Relaxed structures from a DFT study of P substituting for Co at the coincidence interface of Si-terminated CoSi2(111) with Ti(0001)

They can include metastable forms and reference structures, such as a clean host or a free molecule. Learned potentials proposed many of the starting structures, and made any amorphous part.

A periodic cell (Co34PSi70Ti48), relaxed in r2SCAN with the first 33 atoms held:
153
Lattice="9.3964 3.255 0 -7.5171 6.51 0 0 0 24.5495" pbc="T T T"
Ti -2.582 3.976 19.993
Ti -0.262 5.551 19.993
Ti -2.786 6.772 19.993
Ti 3.938 2.813 20.149
Ti 2.344 4.962 20.149
Ti 5.002 5.268 20.149
Ti 0.181 2.94 20.342
Ti -5.064 4.898 20.342
Ti -0.746 8.461 20.342
Ti 1.876 1.006 20.948
Ti 7.598 4.386 20.948
Ti 1.81 7.652 20.948
Si 1.96 3.298 22.224
Si 5.571 3.313 22.224
Si 3.753 6.433 22.224
Si 0.003 0.008 22.316
Si -1.723 3.297 22.284
Si -3.803 6.368 22.284
Si -0.104 6.634 22.284
Co 3.776 2.086 22.809
Co -1.877 5.433 22.825
Co 1.795 5.466 22.809
Co 5.712 5.491 22.809
Co 0.103 2.148 22.915
Co -5.711 5.361 22.915
Co -0.022 8.79 22.915
Si -3.765 4.341 23.73
Si 0.013 4.343 23.73
Si 3.761 4.348 23.66
Si -1.878 7.614 23.73
Si 1.922 1.044 23.759
Si 7.541 4.407 23.759
Si 1.82 7.592 23.759
Si 3.762 2.157 0.636
Si -1.88 5.424 0.638
Si 1.866 5.426 0.636
Si 5.644 5.433 0.638
Si 0.023 2.173 0.684
Si -5.648 5.401 0.686
Si -0.016 8.698 0.684
Co 1.897 1.073 1.448
Co -3.754 4.333 1.434
Co -0.004 4.345 1.434
Co 3.757 4.337 1.366
Co 7.513 4.358 1.449
Co -1.887 7.588 1.435
Co 1.859 7.577 1.45
Si -1.88 3.263 2.211
Si 1.882 3.253 2.192
Si 5.628 3.255 2.194
Si -3.752 6.495 2.21
Si -0.018 6.502 2.213
Si 3.754 6.496 2.195
Si 1.875 9.759 2.211
Si 1.876 1.064 3.739
Si -3.765 4.318 3.733
Si -0.004 4.328 3.731
Si 3.75 4.327 3.696
Si 7.518 4.33 3.743
Si -1.895 7.584 3.735
Si 1.862 7.577 3.745
Co -1.877 3.242 4.506
Co 1.875 3.236 4.485
Co 5.629 3.249 4.489
Co -3.77 6.482 4.504
Co -0.024 6.496 4.509
Co 3.745 6.487 4.49
Co 1.877 9.744 4.509
Si 3.753 2.153 5.242
Si 1.859 5.402 5.246
Si 0 2.147 5.263
Si -5.651 5.399 5.277
Si -1.891 5.405 5.286
Si 5.631 5.409 5.256
Si -0.012 8.666 5.26
Si -1.862 3.224 6.78
Si 1.863 3.221 6.777
Si 5.632 3.239 6.783
Si -3.765 6.492 6.778
Si -0.041 6.481 6.794
Si 3.715 6.473 6.769
Si 1.876 9.727 6.799
Co 3.754 2.124 7.545
Co -0.01 2.134 7.575
Co -5.628 5.386 7.605
Co -1.912 5.385 7.626
Co 1.826 5.393 7.553
Co 5.639 5.43 7.573
Co -0.016 8.646 7.561
Si -3.775 4.311 8.205
Si 3.731 4.311 8.222
Si 7.512 4.296 8.339
Si 1.855 7.557 8.338
Si 1.867 1.081 8.352
Si -0.027 4.273 8.373
Si -1.883 7.581 8.362
Si -0.033 2.106 9.846
Si 3.755 2.147 9.779
Si 5.628 5.327 9.801
Si 1.806 5.369 9.796
Si -5.762 5.503 9.802
Si -1.806 5.457 9.837
Si 0.015 8.641 9.807
Co 3.726 4.335 10.477
Co 1.85 1.083 10.721
Co 7.455 4.268 10.687
Co -1.796 7.53 10.748
Co 1.917 7.585 10.69
Co -0.136 4.212 10.769
P -3.803 4.398 10.919
Si 1.91 3.276 11.338
Si 5.469 3.255 11.348
Si 0.157 6.314 11.4
Si 1.831 9.741 11.435
Si -2.007 3.065 11.534
Si 3.562 6.271 11.482
Si -3.703 7.253 11.789
Ti -5.379 5.48 12.43
Ti -0.138 8.46 12.494
Ti -2.036 5.457 12.559
Ti -0.079 2.186 12.727
Ti 3.698 4.368 13.244
Ti 6.766 4.404 13.323
Ti 0.865 4.668 13.37
Ti 2.084 7.045 13.406
Ti 2.304 1.742 13.502
Ti 5.414 6.658 13.463
Ti 4.977 2.011 13.645
Ti 1.868 9.523 14.18
Ti -1.805 3.974 15.134
Ti -0.369 6.386 15.129
Ti -3.198 6.359 15.2
Ti -5.247 4.704 15.359
Ti 6.672 2.427 15.509
Ti 0.619 3.073 15.479
Ti 3.261 2.992 15.646
Ti 5.256 4.769 15.597
Ti 2.594 5.735 15.585
Ti -1.401 1.319 15.862
Ti 1.665 0.767 16.014
Ti 1.746 8.502 16.455
Ti -3.652 3.439 17.402
Ti 0.938 4.886 17.516
Ti -2.731 8.15 17.474
Ti -1.793 5.472 17.602
Ti 3.706 4.347 17.922
Ti -4.602 6.063 17.933
Ti -1.034 2.747 17.989
Ti 0.122 7.487 18.018
Ti 6.601 3.797 18.173
Ti 2.976 6.965 18.177
Ti 1.934 2.193 18.279
Ti 0.006 0.042 18.987

A periodic cell (Co34PSi70Ti48), relaxed in r2SCAN with the first 33 atoms held:
153
Lattice="9.3964 3.255 0 -7.5171 6.51 0 0 0 24.5495" pbc="T T T"
Ti -2.582 3.976 19.993
Ti -0.262 5.551 19.993
Ti -2.786 6.772 19.993
Ti 3.938 2.813 20.149
Ti 2.344 4.962 20.149
Ti 5.002 5.268 20.149
Ti 0.181 2.94 20.342
Ti -5.064 4.898 20.342
Ti -0.746 8.461 20.342
Ti 1.876 1.006 20.948
Ti 7.598 4.386 20.948
Ti 1.81 7.652 20.948
Si 1.96 3.298 22.224
Si 5.571 3.313 22.224
Si 3.753 6.433 22.224
Si 0.003 0.008 22.316
Si -1.723 3.297 22.284
Si -3.803 6.368 22.284
Si -0.104 6.634 22.284
Co 3.776 2.086 22.809
Co -1.877 5.433 22.825
Co 1.795 5.466 22.809
Co 5.712 5.491 22.809
Co 0.103 2.148 22.915
Co -5.711 5.361 22.915
Co -0.022 8.79 22.915
Si -3.765 4.341 23.73
Si 0.013 4.343 23.73
Si 3.761 4.348 23.66
Si -1.878 7.614 23.73
Si 1.922 1.044 23.759
Si 7.541 4.407 23.759
Si 1.82 7.592 23.759
Si 3.768 2.166 0.638
Si -1.875 5.433 0.639
Si 1.87 5.434 0.638
Si 5.65 5.443 0.639
Si 0.028 2.181 0.684
Si -5.644 5.41 0.684
Si -0.011 8.707 0.684
Co 1.904 1.083 1.449
Co -3.749 4.345 1.437
Co 3.761 4.347 1.368
Co 0.001 4.353 1.437
Co 7.518 4.37 1.449
Co -1.88 7.598 1.437
Co 1.864 7.588 1.449
Si 0.003 0.006 2.208
Si -1.875 3.276 2.215
Si 1.888 3.264 2.193
Si 5.634 3.267 2.193
Si -3.744 6.507 2.215
Si -0.011 6.511 2.215
Si 3.76 6.509 2.193
Si 1.887 1.088 3.742
Si -3.754 4.347 3.738
Si 0.007 4.349 3.738
Si 3.764 4.348 3.703
Si 7.526 4.355 3.742
Si -1.876 7.604 3.739
Si 1.878 7.604 3.742
Co 0.005 0.008 4.502
Co -1.871 3.267 4.511
Co 1.89 3.258 4.488
Co 5.644 3.27 4.488
Co -3.753 6.513 4.51
Co 0.001 6.519 4.511
Co 3.756 6.515 4.488
Si 0.005 2.176 5.263
Si 3.77 2.176 5.26
Si -5.634 5.432 5.263
Si -1.875 5.432 5.281
Si 1.88 5.426 5.26
Si 5.64 5.438 5.259
Si 0.006 8.688 5.263
Si 0.007 0.009 6.793
Si 1.867 3.24 6.774
Si -1.875 3.272 6.798
Si 5.675 3.258 6.775
Si -3.744 6.517 6.798
Si 0 6.512 6.798
Si 3.755 6.547 6.775
Co -0.003 2.176 7.573
Co 3.785 2.177 7.575
Co -5.63 5.443 7.573
Co -1.874 5.434 7.599
Co 1.873 5.417 7.576
Co 5.636 5.451 7.575
Co 0.014 8.682 7.574
Si 3.764 4.349 8.128
Si 1.87 1.101 8.339
Si 7.524 4.332 8.34
Si 1.898 7.612 8.341
Si -0.028 4.322 8.368
Si -3.76 4.391 8.367
Si -1.834 7.589 8.367
Si 3.803 2.033 9.784
Si -0.031 2.166 9.834
Si -5.625 5.473 9.834
Si 1.738 5.474 9.785
Si 5.753 5.54 9.784
Si 0.037 8.662 9.835
Si -1.873 5.433 9.873
P 3.765 4.348 10.568
Co 1.881 1.161 10.686
Co 7.468 4.311 10.686
Co 1.946 7.573 10.687
Co -0.029 4.287 10.761
Co -3.789 4.409 10.759
Co -1.803 7.606 10.761
Si 0.006 0.008 11.34
Si -2.052 3.215 11.441
Si 0.135 6.39 11.442
Si -3.706 6.695 11.437
Si 1.895 3.288 11.461
Si 5.619 3.26 11.458
Si 3.782 6.498 11.457
Ti -0.151 2.245 12.645
Ti -5.494 5.534 12.643
Ti 0.026 8.522 12.65
Ti -1.876 5.433 12.755
Ti 3.764 4.348 13.2
Ti 2.317 1.648 13.399
Ti 4.969 1.746 13.444
Ti 6.823 4.448 13.398
Ti 0.908 4.604 13.449
Ti 5.41 6.693 13.449
Ti 2.151 6.95 13.395
Ti 0.012 0.008 14.166
Ti -1.855 3.818 15.196
Ti -3.291 6.226 15.193
Ti -0.49 6.264 15.191
Ti 6.571 2.346 15.469
Ti 0.618 2.913 15.47
Ti 4.09 7.787 15.469
Ti 3.317 2.813 15.571
Ti 5.312 4.731 15.576
Ti 2.657 5.501 15.574
Ti 1.606 0.621 16.089
Ti 8.062 4.349 16.079
Ti 1.606 8.07 16.076
Ti -3.718 3.337 17.472
Ti 0.858 4.893 17.467
Ti -2.774 8.08 17.472
Ti -1.877 5.437 17.646
Ti 3.761 4.348 17.909
Ti -1.053 2.739 17.987
Ti -4.622 6.069 17.988
Ti 0.045 7.497 17.986
Ti 1.908 2.243 18.204
Ti 6.515 3.803 18.206
Ti 2.859 7.01 18.204
Ti 0.001 0.009 18.88

A periodic cell (Co34PSi70Ti48), relaxed in r2SCAN with the first 33 atoms held:
153
Lattice="9.3964 3.255 0 -7.5171 6.51 0 0 0 24.5495" pbc="T T T"
Ti -2.582 3.976 19.993
Ti -0.262 5.551 19.993
Ti -2.786 6.772 19.993
Ti 3.938 2.813 20.149
Ti 2.344 4.962 20.149
Ti 5.002 5.268 20.149
Ti 0.181 2.94 20.342
Ti -5.064 4.898 20.342
Ti -0.746 8.461 20.342
Ti 1.876 1.006 20.948
Ti 7.598 4.386 20.948
Ti 1.81 7.652 20.948
Si 1.96 3.298 22.224
Si 5.571 3.313 22.224
Si 3.753 6.433 22.224
Si 0.003 0.008 22.316
Si -1.723 3.297 22.284
Si -3.803 6.368 22.284
Si -0.104 6.634 22.284
Co 3.776 2.086 22.809
Co -1.877 5.433 22.825
Co 1.795 5.466 22.809
Co 5.712 5.491 22.809
Co 0.103 2.148 22.915
Co -5.711 5.361 22.915
Co -0.022 8.79 22.915
Si -3.765 4.341 23.73
Si 0.013 4.343 23.73
Si 3.761 4.348 23.66
Si -1.878 7.614 23.73
Si 1.922 1.044 23.759
Si 7.541 4.407 23.759
Si 1.82 7.592 23.759
Si 3.762 2.177 0.632
Si -1.881 5.44 0.634
Si 1.864 5.442 0.633
Si 5.643 5.45 0.636
Si 0.021 2.19 0.682
Si -5.648 5.418 0.68
Si -0.015 8.715 0.682
Co 1.897 1.095 1.44
Co -3.755 4.353 1.433
Co -0.006 4.363 1.43
Co 3.753 4.358 1.361
Co 7.511 4.379 1.446
Co -1.887 7.609 1.429
Co 1.861 7.596 1.444
Si -0.002 0.017 2.194
Si -1.882 3.287 2.21
Si 1.881 3.277 2.186
Si 5.625 3.28 2.184
Si -3.752 6.519 2.197
Si -0.016 6.524 2.199
Si 3.754 6.518 2.19
Si 1.877 1.111 3.727
Si -3.764 4.364 3.73
Si -0.01 4.376 3.726
Si 3.742 4.367 3.687
Si 7.513 4.378 3.737
Si -1.893 7.636 3.724
Si 1.873 7.623 3.732
Co 0.001 0.032 4.483
Co -1.883 3.289 4.509
Co 1.865 3.28 4.478
Co 5.621 3.302 4.476
Co -3.765 6.538 4.486
Co 3.75 6.527 4.485
Co -0.016 6.55 4.487
Si 3.744 2.201 5.232
Si -5.639 5.446 5.242
Si 1.862 5.45 5.226
Si -0.012 8.72 5.224
Si -0.006 2.199 5.262
Si -1.889 5.466 5.256
Si 5.627 5.464 5.269
Si 0.025 0.021 6.757
Si -1.888 3.341 6.779
Si 1.844 3.273 6.767
Si 5.594 3.309 6.753
Si 3.741 6.536 6.778
Si -3.765 6.55 6.773
Si -0.028 6.567 6.768
Co 3.735 2.208 7.537
Co 1.821 5.439 7.519
Co -5.621 5.451 7.546
Co -0.021 8.752 7.516
Co -0.038 2.189 7.587
Co -1.894 5.498 7.571
Co 5.65 5.495 7.604
Si 3.733 4.397 8.227
Si 7.492 4.373 8.153
Si 1.879 7.626 8.25
Si 1.867 1.101 8.329
Si -1.896 7.668 8.334
Si -3.739 4.415 8.395
Si -0.059 4.372 8.36
Si 0.019 8.69 9.717
Si 0.014 2.207 9.797
Si 3.722 2.247 9.774
Si -5.605 5.45 9.802
Si 1.783 5.448 9.772
Si -1.901 5.545 9.834
Si 5.588 5.578 9.883
Co 3.693 4.46 10.476
Co 1.836 7.606 10.52
Co 1.827 1.112 10.685
Co -1.811 7.731 10.693
Co -0.213 4.277 10.757
P 7.427 4.373 10.83
Co -3.681 4.478 10.818
Si 1.85 3.379 11.259
Si 0.118 6.44 11.306
Si 3.744 6.62 11.305
Si -3.72 6.806 11.283
Si 5.199 3.282 11.547
Si -6.967 6.072 11.779
Si -2.02 3.588 12.167
Ti -0.039 8.792 12.289
Ti -0.183 1.941 12.376
Ti -1.853 5.955 12.812
Ti 3.551 4.451 13.2
Ti -4.836 5.761 13.241
Ti 2.016 7.057 13.244
Ti 2.251 1.867 13.295
Ti 0.673 4.588 13.298
Ti 6.697 4.575 13.374
Ti 5.167 6.653 13.482
Ti 4.791 1.866 13.619
Ti 1.87 9.544 14.194
Ti -1.905 3.947 14.93
Ti -0.333 6.295 15.233
Ti 0.506 2.904 15.323
Ti 6.665 2.377 15.354
Ti -3.144 6.331 15.447
Ti 2.485 5.72 15.528
Ti 3.167 3.015 15.603
Ti 5.198 4.726 15.62
Ti -5.243 4.562 15.668
Ti 1.822 0.708 15.904
Ti 7.934 4.508 15.917
Ti 1.704 8.538 16.489
Ti 4.767 1.703 17.486
Ti -3.68 3.326 17.52
Ti 0.91 4.733 17.489
Ti -1.818 5.324 17.676
Ti 3.682 4.364 17.899
Ti -4.658 6.029 18.044
Ti 0.019 7.401 17.958
Ti -1.072 2.643 18.066
Ti 1.924 2.151 18.245
Ti 6.565 3.749 18.168
Ti 2.878 6.965 18.196
Ti -0.024 0.032 19.017

A slab (Co34PSi70Ti48, net moment 14.4 μB), relaxed in r2SCAN with the first 33 atoms held:
153
Lattice="9.3964 3.255 0 -7.5171 6.51 0 0 0 35.7" pbc="T T F"
Ti -2.58 3.977 13.349
Ti -0.26 5.552 13.349
Ti -2.784 6.773 13.349
Ti 3.94 2.814 13.506
Ti 2.346 4.963 13.506
Ti 5.004 5.27 13.506
Ti 0.183 2.941 13.698
Ti -5.062 4.899 13.698
Ti -0.744 8.462 13.698
Ti 1.878 1.007 14.305
Ti 7.6 4.387 14.305
Ti 1.812 7.653 14.305
Si -1.721 3.299 15.64
Si 1.962 3.299 15.58
Si 5.573 3.314 15.58
Si -3.801 6.369 15.64
Si 3.755 6.434 15.58
Si -0.102 6.635 15.64
Si 0.005 0.009 15.672
Co 3.778 2.088 16.165
Co -1.875 5.434 16.181
Co 1.797 5.467 16.165
Co 5.714 5.493 16.165
Co 0.105 2.149 16.272
Co -5.709 5.362 16.272
Co -0.02 8.791 16.272
Si 3.763 4.349 17.016
Si 1.924 1.046 17.115
Si -3.763 4.343 17.086
Si 0.015 4.344 17.086
Si 7.544 4.408 17.115
Si -1.876 7.615 17.086
Si 1.822 7.593 17.115
P 8.187 3.557 5.031
Ti -0.983 2.597 6.285
Ti 0.068 7.909 6.403
Ti 3.67 4.465 6.508
Ti 0.917 4.961 6.473
Ti -1.843 5.52 6.463
Ti 4.761 1.74 6.615
Ti 1.926 2.165 6.591
Ti -4.677 6.081 6.587
Ti 5.488 6.637 6.59
Ti 6.48 4.002 6.657
Ti 2.691 7.217 6.699
Ti 0.091 0.1 7.038
Ti 0.566 3.329 8.611
Ti -2.149 3.866 8.607
Ti -0.28 6.149 8.639
Ti 3.404 2.869 8.744
Ti -3.118 6.558 8.749
Ti 6.362 2.298 8.816
Ti -5.066 4.49 8.823
Ti 5.272 4.931 8.841
Ti 2.517 5.561 8.796
Ti -1.315 1.218 9.025
Ti 1.623 0.72 9.105
Ti 1.633 8.273 9.221
Ti 0.956 4.761 11.033
Ti 4.782 1.768 11.072
Ti 3.748 4.362 11.133
Ti -1.87 5.438 11.112
Ti 5.533 6.584 11.074
Ti -0.993 2.767 11.249
Ti -4.677 6.029 11.296
Ti -0.006 7.544 11.258
Ti 1.924 2.15 11.502
Ti 6.636 3.865 11.48
Ti 2.761 7.055 11.504
Ti 0.002 0.009 12.159
Si 3.77 2.168 18.546
Si -1.874 5.433 18.547
Si 1.872 5.435 18.545
Si 5.65 5.444 18.546
Si 0.029 2.183 18.591
Si -5.643 5.413 18.591
Si -0.007 8.708 18.591
Co -3.75 4.346 19.349
Co 3.763 4.349 19.281
Co -1.875 7.599 19.349
Co 1.906 1.089 19.362
Co 0.003 4.355 19.35
Co 7.518 4.371 19.36
Co 1.868 7.587 19.364
Si 0.006 0.008 20.116
Si -1.873 3.276 20.125
Si 1.89 3.268 20.114
Si 5.636 3.267 20.108
Si -3.742 6.51 20.124
Si -0.005 6.513 20.133
Si 3.763 6.509 20.113
Si 3.763 4.345 21.621
Si 1.888 1.092 21.66
Si -3.75 4.347 21.655
Si 0.006 4.357 21.659
Si 7.524 4.353 21.657
Si -1.876 7.606 21.655
Si 1.887 7.604 21.664
Co 0.005 0.011 22.411
Co -1.871 3.264 22.422
Co 1.884 3.264 22.416
Co 5.641 3.267 22.405
Co -3.754 6.515 22.417
Co 0.005 6.529 22.434
Co 3.769 6.507 22.416
Si 0.008 2.178 23.186
Si 3.763 2.178 23.171
Si -5.634 5.426 23.174
Si -1.873 5.434 23.178
Si 1.884 5.432 23.174
Si 5.644 5.43 23.184
Si 0.004 8.695 23.188
Si -1.866 3.271 24.709
Si 1.872 3.255 24.724
Si 5.633 3.265 24.698
Si -7.508 6.509 24.701
Si -3.753 6.517 24.717
Si 0.004 6.534 24.735
Si 3.779 6.507 24.725
Co -0.01 2.157 25.5
Co 3.766 2.179 25.474
Co -5.634 5.429 25.475
Co -1.874 5.431 25.48
Co 1.885 5.432 25.471
Co 5.67 5.425 25.5
Co -0.003 8.714 25.502
Si 1.895 1.089 26.249
Si 0.016 4.345 26.248
Si 3.761 4.354 26.246
Si 7.525 4.346 26.264
Si -3.759 4.353 26.251
Si -1.877 7.594 26.252
Si 1.88 7.593 26.25
Si -0.023 2.141 27.781
Si 3.751 2.17 27.768
Si -5.622 5.421 27.768
Si -1.871 5.443 27.772
Si 1.885 5.43 27.775
Si 5.688 5.424 27.781
Si -0.008 8.733 27.786
Co 1.86 1.106 28.545
Co -3.754 4.315 28.546
Co 0.021 4.278 28.542
Co 3.815 4.391 28.54
Co -1.847 7.613 28.546
Co 1.821 7.617 28.544
Si 5.533 3.198 29.2
Si 1.956 3.291 29.178
Si -1.871 3.386 29.2
Si -7.403 6.448 29.2
Si -0.003 6.44 29.18
Si -3.754 6.516 29.187
Si 3.704 6.561 29.18

A slab (Co34PSi70Ti48, net moment 16.5 μB), relaxed in r2SCAN with the first 33 atoms held:
153
Lattice="9.3964 3.255 0 -7.5171 6.51 0 0 0 35.7" pbc="T T F"
Ti -2.58 3.977 13.349
Ti -0.26 5.552 13.349
Ti -2.784 6.773 13.349
Ti 3.94 2.814 13.506
Ti 2.346 4.963 13.506
Ti 5.004 5.27 13.506
Ti 0.183 2.941 13.698
Ti -5.062 4.899 13.698
Ti -0.744 8.462 13.698
Ti 1.878 1.007 14.305
Ti 7.6 4.387 14.305
Ti 1.812 7.653 14.305
Si -1.721 3.299 15.64
Si 1.962 3.299 15.58
Si 5.573 3.314 15.58
Si -3.801 6.369 15.64
Si 3.755 6.434 15.58
Si -0.102 6.635 15.64
Si 0.005 0.009 15.672
Co 3.778 2.088 16.165
Co -1.875 5.434 16.181
Co 1.797 5.467 16.165
Co 5.714 5.493 16.165
Co 0.105 2.149 16.272
Co -5.709 5.362 16.272
Co -0.02 8.791 16.272
Si 3.763 4.349 17.016
Si 1.924 1.046 17.115
Si -3.763 4.343 17.086
Si 0.015 4.344 17.086
Si 7.544 4.408 17.115
Si -1.876 7.615 17.086
Si 1.822 7.593 17.115
Ti 4.749 1.668 6.499
Ti 3.766 4.346 6.508
Ti 0.953 4.832 6.499
Ti -1.875 5.431 6.533
Ti 5.59 6.539 6.501
Ti 1.883 2.106 6.628
Ti -0.952 2.661 6.591
Ti 6.646 3.838 6.628
Ti -4.737 6.018 6.591
Ti 2.765 7.096 6.626
Ti 0.065 7.616 6.588
Ti 0.005 0.008 6.835
Ti -2.205 3.783 8.726
Ti -0.282 5.969 8.725
Ti -3.138 6.542 8.727
Ti 6.266 2.173 8.761
Ti 3.418 2.724 8.752
Ti 0.631 3.265 8.763
Ti -5.003 4.345 8.763
Ti 5.341 4.858 8.753
Ti 2.533 5.456 8.751
Ti 1.554 0.585 9.029
Ti 8.126 4.313 9.031
Ti 1.61 8.139 9.024
Ti 4.795 1.744 11.082
Ti 3.763 4.35 11.101
Ti 0.992 4.76 11.082
Ti -1.875 5.434 11.13
Ti 5.504 6.544 11.082
Ti -0.969 2.745 11.265
Ti -4.655 5.997 11.268
Ti 0.003 7.563 11.266
Ti 1.92 2.113 11.478
Ti 6.622 3.873 11.479
Ti 2.748 7.064 11.479
Ti 0.004 0.011 12.134
Si 3.772 2.166 18.546
Si -1.873 5.431 18.547
Si 1.873 5.434 18.545
Si 5.65 5.443 18.548
Si 0.032 2.182 18.594
Si -5.642 5.412 18.591
Si -0.006 8.705 18.594
Co -3.75 4.346 19.347
Co 3.763 4.347 19.279
Co 0.006 4.354 19.349
Co -1.874 7.596 19.348
Co 1.909 1.089 19.361
Co 7.519 4.369 19.358
Co 1.87 7.585 19.363
Si 0.007 0.007 20.112
Si -1.872 3.276 20.119
Si 1.891 3.268 20.113
Si 5.636 3.266 20.102
Si -3.741 6.508 20.121
Si -0.003 6.512 20.132
Si 3.763 6.507 20.112
Si 3.765 4.342 21.62
Si 1.889 1.09 21.659
Si -3.747 4.344 21.654
Si 0.009 4.356 21.657
Si 7.528 4.35 21.657
Si -1.874 7.604 21.654
Si 1.892 7.6 21.663
Co 0.009 0.009 22.406
Co -1.867 3.261 22.414
Co 1.886 3.261 22.416
Co 5.646 3.264 22.399
Co -3.751 6.513 22.417
Co 0.008 6.528 22.433
Co 3.774 6.504 22.416
Si 0.013 2.176 23.196
Si 3.767 2.176 23.174
Si -5.63 5.423 23.179
Si -1.869 5.432 23.181
Si 1.889 5.429 23.182
Si 5.648 5.428 23.193
Si 0.009 8.691 23.198
Si -1.865 3.28 24.697
Si 1.878 3.257 24.724
Si 5.631 3.257 24.686
Si -7.492 6.505 24.689
Si -3.748 6.515 24.713
Si 0.011 6.533 24.734
Si 3.782 6.505 24.724
Co -0.013 2.16 25.518
Co 3.773 2.178 25.478
Co -5.632 5.43 25.481
Co -1.87 5.428 25.485
Co 1.889 5.431 25.481
Co 5.676 5.417 25.517
Co 0.008 8.72 25.52
Si 7.529 4.347 26.159
Si 1.901 1.085 26.254
Si 3.754 4.343 26.258
Si -3.751 4.359 26.256
Si 0.014 4.361 26.26
Si -1.881 7.595 26.255
Si 1.898 7.591 26.261
Si 0.086 2.207 27.762
Si 3.752 2.161 27.76
Si -5.606 5.42 27.762
Si 1.891 5.43 27.789
Si -1.87 5.453 27.764
Si 5.585 5.478 27.76
Si 0.002 8.605 27.764
Co 1.869 1.102 28.563
Co -3.745 4.318 28.565
Co 0.013 4.295 28.571
Co 3.814 4.371 28.569
Co -1.847 7.614 28.564
Co 1.848 7.624 28.572
P 7.531 4.344 28.925
Si 1.95 3.289 29.193
Si -3.747 6.514 29.195
Si 0.007 6.451 29.194
Si 3.716 6.552 29.194
Si 5.493 3.166 29.325
Si -1.87 3.442 29.325
Si -7.343 6.426 29.331
